Relaxed point defects in Mg2Ge2AlP5 (I-4)

Each is one defect in a periodic cell, named by the atoms that it adds and removes. Nearby atoms may have rearranged, and its site needn't be the most stable one. Unless it was free, the lattice is the bulk crystal's, which may come from another functional.

Mg in place of one Al atom (Al35Ge72Mg73P180, charge -1), relaxed in r2SCAN:
360
Lattice="17.0696 0 0 0 17.0696 0 8.5348 8.5348 26.8335" pbc="T T T"
Mg 11.381 0 0.001
Ge 8.536 2.846 0.003
Ge 14.199 2.808 0
Ge 2.869 2.881 -0.001
Mg 5.688 5.689 0.002
Ge 2.849 8.541 0.004
Ge 8.532 8.534 0.006
Ge 14.225 8.535 0
Mg 0 11.379 0.003
Mg 5.69 11.379 0.005
Mg 11.38 11.38 0.004
Ge 2.845 14.223 0
Ge 8.538 14.225 0.006
Ge 14.222 14.219 0.003
P 1.529 1.511 1.356
P 7.211 1.492 1.376
P 12.865 1.498 1.403
P 4.204 4.19 1.402
P 9.86 4.198 1.378
P 15.539 4.178 1.358
P 1.521 7.196 1.381
P 7.205 7.188 1.378
P 12.897 7.187 1.374
P 4.174 9.887 1.382
P 9.863 9.881 1.378
P 15.55 9.883 1.378
P 1.518 12.876 1.378
P 7.206 12.878 1.378
P 12.895 12.873 1.38
P 4.174 15.572 1.374
P 9.865 15.571 1.378
P 15.549 15.563 1.382
Al 5.708 2.845 2.644
Al 11.362 2.844 2.645
Al 17.07 2.844 2.608
Al 5.688 8.536 2.634
Al 11.384 8.533 2.632
Al 17.072 8.536 2.632
Al 5.686 14.226 2.633
Al 11.381 14.223 2.634
Al 17.066 14.222 2.632
Al 2.851 5.689 2.683
Al 8.534 5.692 2.69
Al 14.226 5.676 2.674
Al 2.842 11.38 2.691
Al 8.535 11.379 2.688
Al 14.227 11.38 2.69
Al 2.842 17.082 2.674
Al 8.536 17.068 2.689
Al 14.219 17.07 2.684
P 4.384 1.358 3.947
P 15.76 1.362 3.938
P 1.311 4.327 3.936
P 12.685 4.331 3.948
P 15.755 7.045 3.938
P 10.069 7.052 3.948
P 7.004 10.019 3.948
P 12.694 10.02 3.948
P 4.376 12.739 3.949
P 10.066 12.739 3.949
P 1.315 15.713 3.939
P 7.001 15.71 3.947
P 10.054 1.359 3.962
P 7.017 4.329 3.961
P 4.38 7.051 3.951
P 1.309 10.021 3.952
P 15.759 12.739 3.953
P 12.689 15.707 3.951
Mg 2.845 2.847 5.298
Mg 8.536 2.845 5.328
Mg 14.225 2.843 5.298
Ge 5.695 5.691 5.323
Ge 11.384 5.695 5.325
Ge 17.071 5.686 5.313
Mg 2.844 8.534 5.307
Mg 8.536 8.534 5.309
Mg 14.228 8.53 5.304
Ge 5.691 11.38 5.322
Ge 11.38 11.379 5.322
Ge 17.068 11.379 5.326
Mg 2.842 14.227 5.305
Mg 8.534 14.226 5.308
Mg 14.225 14.226 5.309
Ge 5.686 17.066 5.325
Ge 11.377 17.067 5.324
Ge 17.069 17.071 5.315
P 4.293 4.401 6.674
P 9.991 4.405 6.683
P 15.674 4.398 6.672
P 7.088 6.981 6.681
P 12.779 6.983 6.681
P 18.463 6.977 6.674
P 4.293 10.092 6.676
P 9.983 10.092 6.678
P 15.673 10.087 6.678
P 7.086 12.67 6.677
P 12.778 12.667 6.678
P 18.465 12.671 6.678
P 4.292 15.776 6.68
P 9.983 15.778 6.681
P 15.675 15.783 6.676
P 7.081 18.355 6.684
P 12.776 18.359 6.674
P 18.467 18.36 6.672
Ge 2.845 5.692 7.985
Ge 8.537 5.689 7.991
Ge 14.227 5.688 7.986
Ge 2.845 11.381 7.988
Ge 8.533 11.381 7.989
Ge 14.226 11.377 7.99
Ge 2.843 17.069 7.986
Ge 8.535 17.068 7.992
Ge 14.223 17.07 7.987
Mg 5.687 2.846 8.068
Mg 11.384 2.844 8.068
Mg 17.071 2.844 8.064
Mg 5.69 8.536 8.067
Mg 11.379 8.535 8.069
Mg 17.07 8.532 8.067
Mg 5.69 14.224 8.069
Mg 11.381 14.222 8.068
Mg 17.069 14.227 8.066
P 7.287 4.279 9.37
P 12.978 4.28 9.37
P 18.666 4.281 9.366
P 4.094 7.1 9.367
P 9.784 7.099 9.372
P 15.473 7.099 9.369
P 7.286 9.971 9.369
P 12.977 9.969 9.371
P 18.667 9.969 9.368
P 4.093 12.789 9.371
P 9.783 12.789 9.37
P 15.474 12.789 9.369
P 7.287 15.658 9.371
P 12.976 15.659 9.369
P 18.666 15.66 9.37
P 4.092 18.478 9.368
P 9.783 18.481 9.37
P 15.473 18.48 9.366
Mg 5.69 5.69 10.717
Mg 11.381 5.689 10.719
Mg 17.071 5.69 10.715
Ge 8.535 8.536 10.714
Ge 14.224 8.533 10.716
Ge 19.917 8.535 10.714
Mg 5.691 11.38 10.718
Mg 11.38 11.379 10.717
Mg 17.07 11.379 10.717
Ge 8.535 14.223 10.716
Ge 14.225 14.225 10.715
Ge 19.914 14.224 10.716
Mg 5.689 17.069 10.717
Mg 11.379 17.069 10.718
Mg 17.069 17.071 10.715
Ge 8.535 19.915 10.717
Ge 14.226 19.914 10.715
Ge 19.913 19.914 10.713
P 4.267 4.103 12.062
P 9.96 4.102 12.067
P 15.65 4.104 12.064
P 7.111 7.279 12.064
P 12.8 7.278 12.068
P 18.491 7.278 12.063
P 4.272 9.792 12.065
P 9.958 9.794 12.066
P 15.648 9.792 12.066
P 7.111 12.967 12.068
P 12.8 12.966 12.065
P 18.49 12.966 12.066
P 4.269 15.482 12.067
P 9.959 15.48 12.066
P 15.649 15.483 12.063
P 7.11 18.657 12.066
P 12.802 18.655 12.063
P 18.49 18.657 12.063
Mg 8.537 5.695 13.415
Mg 14.227 5.691 13.417
Mg 19.914 5.69 13.415
Ge 5.692 8.537 13.42
Ge 11.38 8.538 13.419
Ge 17.07 8.535 13.416
Mg 8.534 11.379 13.422
Mg 14.221 11.378 13.417
Mg 19.918 11.379 13.416
Ge 5.689 14.224 13.42
Ge 11.379 14.222 13.42
Ge 17.068 14.224 13.416
Mg 8.533 17.065 13.416
Mg 14.226 17.069 13.416
Mg 19.912 17.069 13.416
Ge 5.686 19.915 13.414
Ge 11.383 19.913 13.417
Ge 17.07 19.915 13.415
P 10.122 7.117 14.769
P 15.813 7.114 14.768
P 21.498 7.116 14.763
P 6.948 9.956 14.774
P 12.635 9.959 14.771
P 18.329 9.957 14.762
P 10.121 12.803 14.773
P 15.809 12.803 14.762
P 21.503 12.8 14.769
P 6.947 15.644 14.769
P 12.642 15.643 14.763
P 18.325 15.644 14.766
P 10.128 18.485 14.757
P 15.814 18.494 14.766
P 21.498 18.494 14.763
P 6.942 21.343 14.756
P 12.64 21.336 14.764
P 18.326 21.336 14.765
Ge 5.686 5.692 16.115
Ge 11.38 5.688 16.117
Ge 17.07 5.689 16.121
Mg 8.536 8.535 16.129
Mg 14.223 8.534 16.119
Mg 19.916 8.538 16.118
Ge 5.689 11.379 16.13
Ge 11.377 11.379 16.131
Ge 17.07 11.381 16.112
Mg 8.533 14.224 16.129
Mg 14.221 14.219 16.119
Mg 19.917 14.225 16.117
Ge 5.688 17.073 16.117
Ge 11.385 17.066 16.117
Ge 17.068 17.068 16.12
Mg 8.535 19.914 16.088
Mg 14.225 19.914 16.116
Mg 19.913 19.915 16.116
P 7.126 18.335 17.442
P 9.944 21.493 17.442
P 7.124 6.927 17.462
P 12.81 6.94 17.465
P 18.506 6.94 17.461
P 9.942 10.134 17.477
P 15.638 10.133 17.455
P 21.324 10.127 17.473
P 7.124 12.626 17.474
P 12.814 12.63 17.473
P 18.503 12.628 17.454
P 9.946 15.831 17.463
P 15.632 15.818 17.461
P 21.328 15.819 17.463
P 12.817 18.318 17.461
P 18.505 18.318 17.462
P 15.635 21.509 17.463
P 21.322 21.51 17.461
Mg 11.376 8.534 18.785
Mg 17.069 8.536 18.762
Mg 22.775 8.537 18.78
Ge 14.233 11.376 18.845
Ge 19.906 11.383 18.844
Mg 11.366 14.222 18.781
Mg 17.071 14.223 18.763
Mg 22.763 14.225 18.785
Ge 8.535 17.095 18.831
Ge 14.223 17.066 18.845
Ge 19.916 17.067 18.842
Mg 11.384 19.918 18.763
Mg 17.069 19.913 18.768
Mg 22.755 19.911 18.764
Ge 8.534 22.731 18.83
Ge 14.225 22.761 18.844
Ge 19.915 22.761 18.845
Ge 8.534 11.381 18.868
P 9.817 7.099 20.129
P 18.625 15.619 20.15
P 7.252 15.659 20.13
P 15.515 7.141 20.151
P 21.204 7.138 20.157
P 7.263 9.918 20.177
P 12.945 9.938 20.157
P 18.623 9.926 20.154
P 9.807 12.843 20.177
P 15.517 12.834 20.155
P 21.193 12.822 20.156
P 12.937 15.621 20.158
P 9.83 18.529 20.153
P 15.511 18.517 20.156
P 21.2 18.518 20.155
P 7.239 21.299 20.154
P 12.94 21.31 20.155
P 18.626 21.31 20.155
Ge 8.57 8.501 21.51
Ge 14.227 8.533 21.516
Ge 19.915 8.535 21.515
Mg 11.372 11.374 21.531
Mg 17.07 11.38 21.524
Mg 22.766 11.387 21.53
Ge 14.224 14.224 21.519
Ge 19.912 14.227 21.516
Ge 8.501 14.259 21.511
Mg 11.37 17.064 21.529
Mg 17.072 17.067 21.522
Mg 22.759 17.069 21.528
Ge 8.536 19.916 21.514
Ge 14.222 19.913 21.513
Ge 19.913 19.913 21.512
Mg 11.382 22.76 21.527
Mg 17.067 22.76 21.522
Mg 22.768 22.764 21.531
P 9.979 9.752 22.824
P 24.16 13.007 22.823
P 15.59 9.848 22.89
P 21.273 9.84 22.887
P 12.866 12.918 22.89
P 18.549 12.912 22.89
P 9.898 15.54 22.897
P 15.589 15.544 22.89
P 21.24 15.57 22.892
P 12.863 18.601 22.887
P 18.545 18.608 22.886
P 24.245 18.603 22.893
P 9.895 21.228 22.892
P 15.594 21.218 22.886
P 21.274 21.226 22.885
P 12.9 24.258 22.892
P 18.55 24.286 22.888
P 24.242 24.29 22.896
Mg 8.535 11.379 24.115
Al 14.218 11.377 24.147
Al 19.921 11.381 24.145
Al 14.234 17.084 24.149
Al 19.896 17.083 24.149
Al 14.244 22.744 24.149
Al 19.904 22.746 24.147
Al 8.534 22.766 24.15
Al 11.402 8.503 24.179
Al 17.071 8.533 24.204
Al 22.737 8.517 24.231
Al 11.402 14.242 24.231
Al 17.069 14.227 24.205
Al 22.737 14.254 24.179
Al 8.537 17.063 24.15
Al 11.381 19.916 24.205
Al 17.07 19.914 24.204
Al 22.759 19.915 24.204
P 12.728 10.049 25.457
P 24.031 9.987 25.506
P 18.416 10.054 25.461
P 15.723 12.706 25.461
P 21.41 12.708 25.456
P 10.108 12.772 25.505
P 18.414 15.746 25.47
P 24.103 15.744 25.468
P 12.752 15.771 25.466
P 10.033 18.4 25.464
P 15.728 18.404 25.466
P 21.407 18.4 25.464
P 12.733 21.428 25.464
P 18.411 21.425 25.465
P 24.108 21.429 25.464
P 10.036 24.084 25.469
P 15.726 24.083 25.468
P 21.387 24.057 25.466
Mg 14.219 8.54 26.827
Mg 25.589 8.544 26.83
Mg 8.549 14.215 26.83
Mg 19.921 14.218 26.828

Al in place of one Ge atom (Al37Ge71Mg72P180, charge -1), relaxed in r2SCAN:
360
Lattice="17.0696 0 0 0 17.0696 0 8.5348 8.5348 26.8335" pbc="T T T"
Mg 5.689 0 -0.003
Mg 11.38 0 -0.001
Ge 8.536 2.845 0.002
Mg 5.69 5.689 -0.001
Mg 11.382 5.689 -0.002
Ge 2.847 8.538 0.002
Ge 8.535 8.535 0.002
Ge 14.222 8.534 0.002
Mg 5.69 11.38 -0.001
Mg 11.381 11.38 -0.002
Mg 17.07 11.379 0.012
Ge 2.848 14.224 0.002
Ge 8.535 14.223 0
Ge 14.225 14.223 0.002
P 1.517 1.496 1.371
P 7.207 1.496 1.373
P 12.897 1.497 1.373
P 4.174 4.192 1.373
P 9.865 4.193 1.374
P 15.553 4.192 1.371
P 1.518 7.186 1.371
P 7.208 7.186 1.374
P 12.896 7.186 1.376
P 4.175 9.884 1.376
P 9.863 9.884 1.375
P 15.55 9.879 1.377
P 1.52 12.879 1.378
P 7.207 12.876 1.374
P 12.896 12.876 1.375
P 4.176 15.572 1.376
P 9.862 15.572 1.373
P 15.554 15.574 1.373
Al 5.689 2.844 2.63
Al 11.382 2.845 2.631
Al 17.07 2.844 2.628
Al 5.691 8.535 2.631
Al 11.38 8.535 2.632
Al 17.07 8.531 2.63
Al 5.691 14.224 2.633
Al 11.378 14.224 2.63
Al 17.07 14.227 2.631
Al 2.846 5.69 2.684
Al 8.536 5.689 2.687
Al 14.226 5.688 2.685
Al 2.845 11.38 2.688
Al 8.535 11.379 2.687
Al 14.224 11.379 2.687
Al 2.845 17.07 2.685
Al 8.535 17.07 2.686
Al 14.224 17.069 2.685
P 4.378 1.359 3.946
P 10.069 1.359 3.945
P 15.758 1.359 3.944
P 1.314 4.33 3.942
P 7.003 4.329 3.944
P 12.693 4.33 3.946
P 15.759 7.046 3.945
P 4.378 7.05 3.944
P 10.068 7.05 3.946
P 1.311 10.019 3.944
P 7.004 10.018 3.945
P 12.692 10.02 3.946
P 4.379 12.738 3.946
P 10.066 12.74 3.945
P 15.757 12.741 3.943
P 1.313 15.711 3.946
P 7.003 15.711 3.946
P 12.692 15.708 3.944
Mg 2.846 2.846 5.308
Mg 8.536 2.845 5.308
Mg 14.225 2.843 5.308
Ge 5.692 5.691 5.322
Ge 11.381 5.691 5.324
Ge 17.072 5.687 5.323
Mg 2.845 8.535 5.308
Mg 8.536 8.535 5.311
Mg 14.226 8.534 5.308
Ge 5.693 11.379 5.323
Ge 11.379 11.38 5.323
Ge 17.068 11.38 5.321
Mg 2.845 14.224 5.309
Mg 8.535 14.225 5.309
Mg 14.225 14.225 5.309
Ge 5.69 17.071 5.324
Ge 11.38 17.067 5.323
Ge 17.07 17.071 5.324
P 4.295 4.401 6.675
P 9.983 4.401 6.677
P 15.675 4.398 6.676
P 7.088 6.979 6.677
P 12.778 6.979 6.677
P 18.467 6.978 6.675
P 4.295 10.09 6.675
P 9.983 10.092 6.678
P 15.673 10.091 6.675
P 7.087 12.669 6.677
P 12.776 12.669 6.677
P 18.466 12.668 6.676
P 4.294 15.779 6.677
P 9.984 15.78 6.677
P 15.672 15.782 6.676
P 7.089 18.358 6.678
P 12.775 18.358 6.675
P 18.468 18.36 6.676
Ge 2.847 5.691 7.991
Ge 8.536 5.69 7.994
Ge 14.226 5.688 7.99
Ge 2.848 11.38 7.99
Ge 8.534 11.38 7.995
Ge 14.224 11.378 7.992
Ge 2.846 17.068 7.991
Ge 8.536 17.068 7.995
Ge 14.223 17.071 7.993
Mg 5.692 2.846 8.068
Mg 11.379 2.844 8.068
Mg 17.071 2.845 8.07
Mg 5.693 8.536 8.07
Mg 11.379 8.534 8.07
Mg 17.071 8.534 8.067
Mg 5.691 14.224 8.07
Mg 11.379 14.223 8.071
Mg 17.069 14.225 8.067
P 7.287 4.28 9.371
P 12.977 4.278 9.368
P 18.667 4.281 9.37
P 4.096 7.1 9.368
P 9.782 7.101 9.372
P 15.474 7.099 9.366
P 7.288 9.969 9.373
P 12.976 9.969 9.37
P 18.669 9.967 9.366
P 4.095 12.789 9.371
P 9.783 12.789 9.373
P 15.472 12.792 9.367
P 7.289 15.656 9.372
P 12.975 15.66 9.369
P 18.666 15.659 9.368
P 4.094 18.481 9.368
P 9.784 18.48 9.371
P 15.474 18.481 9.37
Mg 5.691 5.692 10.722
Mg 11.38 5.689 10.718
Mg 17.071 5.692 10.72
Ge 8.536 8.535 10.726
Ge 14.226 8.532 10.717
Ge 19.917 8.534 10.718
Mg 5.692 11.38 10.726
Mg 11.38 11.379 10.725
Mg 17.07 11.379 10.71
Ge 8.535 14.222 10.726
Ge 14.225 14.227 10.719
Ge 19.913 14.224 10.718
Mg 5.692 17.07 10.717
Mg 11.378 17.067 10.723
Mg 17.069 17.068 10.719
Ge 8.536 19.915 10.72
Ge 14.224 19.914 10.719
Ge 19.915 19.915 10.718
P 4.27 4.102 12.066
P 9.96 4.103 12.066
P 15.65 4.103 12.066
P 7.105 7.28 12.07
P 12.802 7.273 12.061
P 18.492 7.276 12.068
P 4.269 9.789 12.065
P 9.959 9.795 12.073
P 15.658 9.789 12.057
P 7.111 12.964 12.073
P 12.803 12.97 12.065
P 18.481 12.968 12.058
P 4.268 15.487 12.059
P 9.965 15.478 12.07
P 15.649 15.484 12.068
P 7.111 18.657 12.065
P 12.8 18.656 12.066
P 18.49 18.656 12.065
Mg 8.534 5.691 13.417
Mg 14.223 5.689 13.419
Mg 19.919 5.691 13.421
Ge 5.694 8.544 13.431
Ge 11.39 8.536 13.42
Ge 17.069 8.534 13.42
Mg 8.535 11.379 13.442
Mg 14.235 11.381 13.404
Mg 19.905 11.377 13.405
Ge 5.682 14.225 13.418
Ge 11.378 14.215 13.43
Ge 17.07 14.225 13.421
Mg 8.537 17.068 13.417
Mg 14.223 17.069 13.422
Mg 19.917 17.07 13.419
Ge 5.691 19.914 13.42
Ge 11.38 19.914 13.422
Ge 17.071 19.914 13.419
P 12.661 9.96 14.742
P 21.481 12.8 14.74
P 10.126 7.108 14.756
P 15.811 7.112 14.769
P 21.504 7.111 14.769
P 6.94 9.96 14.783
P 18.327 9.954 14.769
P 10.131 12.798 14.782
P 15.813 12.804 14.768
P 12.637 15.648 14.768
P 18.33 15.646 14.769
P 6.946 15.651 14.756
P 10.124 18.492 14.769
P 15.814 18.493 14.769
P 21.502 18.493 14.77
P 6.947 21.336 14.768
P 12.638 21.335 14.769
P 18.328 21.336 14.768
Ge 5.698 5.697 16.127
Ge 11.378 5.692 16.121
Ge 17.07 5.689 16.121
Mg 14.221 8.539 16.118
Mg 19.921 8.538 16.123
Mg 8.57 8.561 16.133
Ge 11.385 11.344 16.123
Ge 5.684 11.415 16.123
Ge 17.071 11.381 16.124
Mg 8.502 14.199 16.132
Mg 14.219 14.22 16.122
Mg 19.921 14.22 16.117
Ge 5.693 17.066 16.12
Ge 11.375 17.063 16.128
Ge 17.071 17.067 16.122
Mg 8.535 19.914 16.12
Mg 14.223 19.913 16.119
Mg 19.917 19.916 16.12
P 12.814 6.94 17.469
P 18.504 6.938 17.466
P 7.129 6.953 17.463
P 9.969 10.137 17.463
P 15.637 10.132 17.47
P 21.322 10.136 17.459
P 7.103 12.622 17.461
P 12.817 12.623 17.459
P 18.506 12.629 17.47
P 9.943 15.807 17.463
P 15.636 15.819 17.466
P 21.327 15.819 17.468
P 7.127 18.317 17.466
P 12.817 18.316 17.467
P 18.505 18.32 17.466
P 9.944 21.511 17.466
P 15.636 21.507 17.466
P 21.326 21.512 17.467
Mg 11.36 8.543 18.754
Mg 17.071 8.536 18.773
Mg 22.769 8.555 18.788
Ge 14.214 11.379 18.846
Ge 19.924 11.379 18.847
Mg 11.371 14.204 18.79
Mg 17.07 14.222 18.773
Mg 22.782 14.215 18.753
Ge 8.534 17.058 18.845
Ge 14.228 17.068 18.849
Ge 19.919 17.07 18.841
Mg 11.378 19.914 18.767
Mg 17.07 19.913 18.769
Mg 22.763 19.914 18.768
Ge 8.536 22.77 18.845
Ge 14.223 22.759 18.843
Ge 19.913 22.758 18.849
Al 8.535 11.379 18.853
P 9.819 7.136 20.169
P 15.509 7.139 20.161
P 21.202 7.137 20.155
P 7.25 9.904 20.172
P 12.925 9.932 20.164
P 18.629 9.932 20.162
P 15.511 12.826 20.161
P 21.215 12.827 20.163
P 9.819 12.855 20.173
P 7.251 15.623 20.17
P 12.94 15.621 20.156
P 18.631 15.621 20.159
P 9.821 18.519 20.157
P 15.516 18.52 20.162
P 21.203 18.519 20.161
P 7.25 21.31 20.157
P 12.937 21.309 20.161
P 18.623 21.307 20.161
Ge 8.504 8.53 21.516
Ge 14.219 8.542 21.511
Ge 19.921 8.537 21.514
Mg 11.353 11.407 21.514
Mg 17.07 11.38 21.525
Mg 22.787 11.352 21.513
Ge 8.565 14.229 21.517
Ge 14.222 14.221 21.516
Ge 19.92 14.217 21.509
Mg 11.375 17.064 21.525
Mg 17.073 17.067 21.525
Mg 22.765 17.067 21.525
Ge 8.537 19.916 21.515
Ge 14.223 19.912 21.515
Ge 19.915 19.914 21.516
Mg 11.377 22.764 21.524
Mg 17.068 22.761 21.526
Mg 22.765 22.764 21.526
P 9.891 9.84 22.886
P 15.587 9.847 22.894
P 21.274 9.85 22.899
P 12.867 12.91 22.9
P 18.554 12.913 22.894
P 24.249 12.918 22.886
P 15.586 15.538 22.891
P 21.274 15.536 22.891
P 9.894 15.556 22.914
P 12.863 18.598 22.892
P 18.555 18.6 22.894
P 24.243 18.605 22.895
P 9.9 21.226 22.895
P 15.584 21.227 22.893
P 21.276 21.23 22.891
P 12.866 24.294 22.893
P 18.555 24.292 22.89
P 24.246 24.273 22.914
Al 8.536 11.38 24.131
Al 14.225 11.38 24.148
Al 19.916 11.379 24.146
Al 14.226 17.068 24.147
Al 19.917 17.065 24.147
Al 14.224 22.763 24.147
Al 19.914 22.761 24.146
Al 11.371 8.538 24.198
Al 17.072 8.536 24.203
Al 22.76 8.53 24.203
Al 11.38 14.23 24.203
Al 17.069 14.224 24.204
Al 22.768 14.222 24.196
Al 8.537 17.078 24.155
Al 11.381 19.913 24.205
Al 17.069 19.914 24.203
Al 22.76 19.917 24.204
Al 8.533 22.751 24.155
P 12.727 10.049 25.462
P 18.418 10.054 25.466
P 24.108 10.055 25.459
P 10.033 12.705 25.46
P 15.723 12.705 25.466
P 21.412 12.71 25.461
P 12.731 15.745 25.467
P 18.416 15.743 25.465
P 24.106 15.748 25.465
P 10.033 18.405 25.473
P 15.723 18.397 25.464
P 21.411 18.397 25.462
P 12.73 21.432 25.463
P 18.418 21.431 25.462
P 24.108 21.424 25.474
P 10.034 24.08 25.466
P 15.725 24.087 25.463
P 21.41 24.083 25.467
Mg 8.534 8.536 26.825
Ge 11.38 11.38 26.831
Ge 22.758 11.379 26.829
Mg 8.536 14.223 26.825
